Relaxed surfaces of Zr3GaO (Cmcm)

Miller indices refer to the conventional cell with roughly a = 3.5 Å, b = 11.2 Å, c = 8.8 Å. A slab's termination, or an adsorbate's site, needn't be the most stable one. Unless it was free, the lattice is the bulk crystal's, which may come from another functional.

A (130) slab (6 Ga, 6 O and 18 Zr atoms), relaxed in r2SCAN:
30
Lattice="7.6483 0 0 0 8.7114 0 0 0 21.3144" pbc="T T F"
Ga 2.062 6.534 7.363
Zr 7.426 4.81 7.893
Zr 7.426 8.257 7.893
Zr 4.777 6.534 8.023
O 5.222 0.008 8.147
O 5.222 4.348 8.147
Ga 0.768 2.178 8.179
Zr 3.054 0.502 8.471
Zr 3.054 3.854 8.471
Zr 5.677 2.178 8.686
Ga 7.274 6.534 9.986
Zr 2.413 6.534 10.144
Zr 5.152 4.838 10.611
Zr 5.152 8.229 10.611
O 2.894 0 10.657
Zr 0.635 0.482 10.704
Zr 0.635 3.873 10.704
O 2.894 4.356 10.657
Zr 3.375 2.178 11.171
Ga 6.163 2.178 11.328
Zr 0.111 6.534 12.628
Zr 2.734 4.858 12.843
Zr 2.734 8.21 12.843
Ga 5.019 6.534 13.136
O 0.566 4.364 13.167
O 0.566 8.703 13.167
Zr 1.011 2.178 13.292
Zr 6.01 0.455 13.422
Zr 6.01 3.901 13.422
Ga 3.726 2.178 13.951

A (130) slab with CO added as an adsorbate (1 C, 6 Ga, 7 O and 18 Zr atoms), relaxed in r2SCAN with the first 16 atoms held:
32
Lattice="7.6483 0 0 0 8.7114 0 0 0 21.3144" pbc="T T F"
Ga 2.062 6.534 6.113
Zr 7.426 4.81 6.643
Zr 7.426 8.257 6.643
Zr 4.777 6.534 6.773
O 5.222 0.008 6.897
Ga 0.768 2.178 6.929
O 5.222 4.348 6.897
Zr 3.054 0.502 7.221
Zr 3.054 3.854 7.221
Zr 5.677 2.178 7.436
Ga 7.274 6.534 8.736
Zr 2.413 6.534 8.894
O 2.894 0 9.407
O 2.894 4.356 9.407
Zr 5.152 4.838 9.361
Zr 5.152 8.229 9.361
Zr 0.635 0.505 9.478
Zr 0.628 3.863 9.475
Zr 3.393 2.179 9.884
Ga 6.151 2.189 10.088
Zr 0.13 6.524 11.357
Zr 2.76 4.823 11.603
Zr 2.748 8.25 11.605
Ga 4.998 6.518 11.847
O 0.598 4.409 11.861
O 0.594 8.641 11.883
Zr 6.035 0.425 12.235
Zr 0.901 2.179 12.24
Zr 6.052 3.962 12.253
Ga 3.639 2.141 12.664
C 6.54 2.013 13.463
O 7.083 3.042 14.019

A (130) slab with CO added as an adsorbate (1 C, 6 Ga, 7 O and 18 Zr atoms), relaxed in r2SCAN with the first 16 atoms held:
32
Lattice="7.6483 0 0 0 8.7114 0 0 0 21.3144" pbc="T T F"
Ga 2.062 6.534 6.113
Zr 7.426 4.81 6.643
Zr 7.426 8.257 6.643
Zr 4.777 6.534 6.773
O 5.222 0.008 6.897
Ga 0.768 2.178 6.929
O 5.222 4.348 6.897
Zr 3.054 0.502 7.221
Zr 3.054 3.854 7.221
Zr 5.677 2.178 7.436
Ga 7.274 6.534 8.736
Zr 2.413 6.534 8.894
O 2.894 0 9.407
O 2.894 4.356 9.407
Zr 5.152 4.838 9.361
Zr 5.152 8.229 9.361
Zr 0.629 0.492 9.489
Zr 0.629 3.863 9.489
Zr 3.39 2.178 9.863
Ga 6.143 2.177 10.106
Zr 0.074 6.533 11.366
Zr 2.715 4.855 11.583
Zr 2.716 8.212 11.583
O 0.563 4.41 11.838
O 0.564 8.655 11.839
Ga 5 6.532 11.886
Zr 0.875 2.177 12.243
Zr 6.004 0.495 12.29
Zr 6.003 3.858 12.289
Ga 3.561 2.178 12.581
C 6.921 2.176 13.549
O 5.647 2.176 13.885

A (130) slab (8 Ga, 8 O and 24 Zr atoms), relaxed in RPBE:
40
Lattice="7.721 0 0 0 8.8115 0 0 0 23.9363" pbc="T T F"
Ga 2.087 6.609 7.4
Zr 7.522 4.869 7.939
Zr 7.522 8.348 7.939
Zr 4.839 6.609 7.963
O 5.274 0.015 8.082
O 5.274 4.391 8.082
Ga 0.777 2.203 8.218
Zr 3.048 0.462 8.484
Zr 3.048 3.944 8.484
Zr 5.703 2.203 8.617
Ga 7.376 6.609 10.065
Zr 2.492 6.609 10.285
Zr 5.191 4.822 10.475
Zr 5.191 8.396 10.475
O 2.91 0.025 10.71
O 2.91 4.381 10.71
Zr 0.645 0.497 10.812
Zr 0.645 3.909 10.812
Zr 3.395 2.203 11.147
Ga 6.188 2.203 11.307
Ga 5.008 6.609 12.629
Zr 0.081 6.609 12.789
Zr 2.83 4.903 13.124
Zr 2.83 8.315 13.124
O 0.566 4.431 13.226
O 0.566 8.787 13.226
Zr 6.005 0.416 13.461
Zr 6.005 3.99 13.461
Zr 0.984 2.203 13.651
Ga 3.821 2.203 13.871
Zr 5.494 6.609 15.319
Zr 0.427 4.867 15.453
Zr 0.427 8.35 15.453
Ga 2.698 6.609 15.719
O 5.922 4.421 15.855
O 5.922 8.796 15.855
Zr 3.674 0.463 15.997
Zr 6.358 2.203 15.974
Zr 3.674 3.943 15.997
Ga 1.388 2.203 16.536

A (130) slab with CO added as an adsorbate (1 C, 8 Ga, 9 O and 24 Zr atoms), relaxed in RPBE with the first 20 atoms held:
42
Lattice="7.721 0 0 0 8.8115 0 0 0 23.9363" pbc="T T F"
Ga 2.087 6.609 6.15
Zr 7.522 4.869 6.689
Zr 4.839 6.609 6.713
Zr 7.522 8.348 6.689
O 5.274 0.015 6.832
O 5.274 4.391 6.832
Ga 0.777 2.203 6.968
Zr 3.048 0.462 7.234
Zr 3.048 3.944 7.234
Zr 5.703 2.203 7.367
Ga 7.376 6.609 8.815
Zr 2.492 6.609 9.035
Zr 5.191 4.822 9.225
Zr 5.191 8.396 9.225
O 2.91 0.025 9.46
O 2.91 4.381 9.46
Zr 0.645 0.497 9.562
Zr 0.645 3.909 9.562
Zr 3.395 2.203 9.897
Ga 6.188 2.203 10.057
Ga 5.008 6.61 11.359
Zr 0.08 6.605 11.55
Zr 2.828 4.883 11.827
Zr 2.821 8.325 11.798
O 0.545 4.416 11.991
O 0.54 8.794 11.985
Zr 5.982 0.43 12.221
Zr 5.98 3.98 12.216
Zr 0.98 2.198 12.375
Ga 3.8 2.215 12.642
Zr 5.483 6.588 14.029
Zr 0.411 4.818 14.212
Zr 0.391 8.39 14.208
Ga 2.631 6.594 14.347
O 5.926 4.455 14.564
O 5.926 8.718 14.578
Zr 3.669 0.424 14.81
Zr 3.667 4.015 14.849
Zr 6.201 2.193 14.856
Ga 1.289 2.164 15.243
C 4.102 2.042 16.067
O 4.549 3.071 16.713

A (130) slab with CO added as an adsorbate (1 C, 8 Ga, 9 O and 24 Zr atoms), relaxed in RPBE with the first 20 atoms held:
42
Lattice="7.721 0 0 0 8.8115 0 0 0 23.9363" pbc="T T F"
Ga 2.087 6.609 6.15
Zr 7.522 4.869 6.689
Zr 4.839 6.609 6.713
Zr 7.522 8.348 6.689
O 5.274 0.015 6.832
O 5.274 4.391 6.832
Ga 0.777 2.203 6.968
Zr 3.048 0.462 7.234
Zr 3.048 3.944 7.234
Zr 5.703 2.203 7.367
Ga 7.376 6.609 8.815
Zr 2.492 6.609 9.035
Zr 5.191 4.822 9.225
Zr 5.191 8.396 9.225
O 2.91 0.025 9.46
O 2.91 4.381 9.46
Zr 0.645 0.497 9.562
Zr 0.645 3.909 9.562
Zr 3.395 2.203 9.897
Ga 6.188 2.203 10.057
Ga 4.995 6.609 11.378
Zr 0.06 6.609 11.536
Zr 2.816 4.906 11.825
Zr 2.816 8.311 11.825
O 0.549 4.431 11.963
O 0.549 8.786 11.963
Zr 5.973 0.417 12.229
Zr 5.973 3.988 12.229
Zr 0.962 2.203 12.311
Ga 3.783 2.203 12.674
Zr 5.439 6.609 14.053
Zr 0.395 4.866 14.18
Zr 0.395 8.351 14.18
Ga 2.655 6.609 14.444
O 5.936 4.493 14.537
O 5.936 8.725 14.537
Zr 3.656 0.508 14.9
Zr 6.194 2.203 14.852
Zr 3.656 3.898 14.9
Ga 1.253 2.203 15.102
C 4.613 2.203 16.203
O 3.383 2.204 16.638
